Relaxed structures from a DFT study of atomic Zn adsorbed on Ru(0001)

They can include metastable forms and reference structures, such as a clean host or a free molecule. Learned potentials proposed many of the starting structures, and made any amorphous part.

A slab (Ru64Zn), relaxed in rev-vdW-DF2 with the first 32 atoms held:
65
Lattice="10.8425 0 0 -5.4212 9.3898 0 0 0 22.5" pbc="T T F"
Ru 0 1.565 6
Ru 2.711 1.565 6
Ru 5.421 1.565 6
Ru 8.132 1.565 6
Ru -1.355 3.912 6
Ru 1.355 3.912 6
Ru 4.066 3.912 6
Ru 6.777 3.912 6
Ru -2.711 6.26 6
Ru 0 6.26 6
Ru 2.711 6.26 6
Ru 5.421 6.26 6
Ru -4.066 8.607 6
Ru -1.355 8.607 6
Ru 1.355 8.607 6
Ru 4.066 8.607 6
Ru 1.355 0.783 8.138
Ru 4.066 0.783 8.138
Ru 6.777 0.783 8.138
Ru 9.487 0.783 8.138
Ru 0 3.13 8.138
Ru 2.711 3.13 8.138
Ru 5.421 3.13 8.138
Ru 8.132 3.13 8.138
Ru -1.355 5.477 8.138
Ru 1.355 5.477 8.138
Ru 4.066 5.477 8.138
Ru 6.777 5.477 8.138
Ru -2.711 7.825 8.138
Ru 0 7.825 8.138
Ru 2.711 7.825 8.138
Ru 5.421 7.825 8.138
Ru 0.005 1.557 10.263
Ru 2.718 1.56 10.268
Ru 5.426 1.562 10.271
Ru 8.136 1.561 10.268
Ru -1.351 3.909 10.263
Ru 1.359 3.91 10.263
Ru 4.074 3.908 10.268
Ru 6.78 3.908 10.268
Ru -2.708 6.259 10.263
Ru 0.005 6.258 10.263
Ru 2.72 6.259 10.263
Ru 5.428 6.258 10.276
Ru -4.061 8.602 10.276
Ru -1.349 8.607 10.268
Ru 1.361 8.605 10.268
Ru 4.074 8.603 10.274
Ru 1.361 0.784 12.33
Ru 4.066 0.782 12.332
Ru 6.779 0.781 12.331
Ru 9.486 0.78 12.331
Ru 0.002 3.078 12.343
Ru 2.711 3.13 12.332
Ru 5.422 3.13 12.332
Ru 8.134 3.131 12.334
Ru -1.395 5.5 12.343
Ru 1.402 5.502 12.343
Ru 4.068 5.471 12.33
Ru 6.779 5.471 12.331
Ru -2.704 7.826 12.331
Ru 0 7.822 12.334
Ru 2.712 7.827 12.331
Ru 5.424 7.823 12.334
Zn 0.008 4.69 14.371

A slab (Ru64Zn), relaxed in rev-vdW-DF2 with the first 32 atoms held:
65
Lattice="10.8425 0 0 -5.4212 9.3898 0 0 0 22.5" pbc="T T F"
Ru 0 1.565 6
Ru 2.711 1.565 6
Ru 5.421 1.565 6
Ru 8.132 1.565 6
Ru -1.355 3.912 6
Ru 1.355 3.912 6
Ru 4.066 3.912 6
Ru 6.777 3.912 6
Ru -2.711 6.26 6
Ru 0 6.26 6
Ru 2.711 6.26 6
Ru 5.421 6.26 6
Ru -4.066 8.607 6
Ru -1.355 8.607 6
Ru 1.355 8.607 6
Ru 4.066 8.607 6
Ru 1.355 0.783 8.138
Ru 4.066 0.783 8.138
Ru 6.777 0.783 8.138
Ru 9.487 0.783 8.138
Ru 0 3.13 8.138
Ru 2.711 3.13 8.138
Ru 5.421 3.13 8.138
Ru 8.132 3.13 8.138
Ru -1.355 5.477 8.138
Ru 1.355 5.477 8.138
Ru 4.066 5.477 8.138
Ru 6.777 5.477 8.138
Ru -2.711 7.825 8.138
Ru 0 7.825 8.138
Ru 2.711 7.825 8.138
Ru 5.421 7.825 8.138
Ru 0.003 1.558 10.26
Ru 2.717 1.561 10.267
Ru 5.426 1.562 10.268
Ru 8.139 1.557 10.261
Ru -1.351 3.91 10.278
Ru 1.363 3.913 10.26
Ru 4.072 3.91 10.269
Ru 6.778 3.912 10.259
Ru -2.71 6.259 10.259
Ru 0.011 6.258 10.261
Ru 2.718 6.257 10.28
Ru 5.426 6.257 10.28
Ru -4.06 8.603 10.269
Ru -1.35 8.605 10.268
Ru 1.362 8.604 10.267
Ru 4.072 8.602 10.28
Ru 1.356 0.784 12.328
Ru 4.065 0.783 12.328
Ru 6.778 0.782 12.329
Ru 9.49 0.776 12.334
Ru 0.045 3.104 12.339
Ru 2.71 3.129 12.328
Ru 5.424 3.13 12.33
Ru 8.089 3.103 12.339
Ru -1.353 5.529 12.339
Ru 1.362 5.478 12.334
Ru 4.068 5.473 12.334
Ru 6.776 5.478 12.335
Ru -2.709 7.823 12.33
Ru 0.002 7.824 12.329
Ru 2.711 7.825 12.334
Ru 5.426 7.825 12.334
Zn -1.355 3.913 14.354
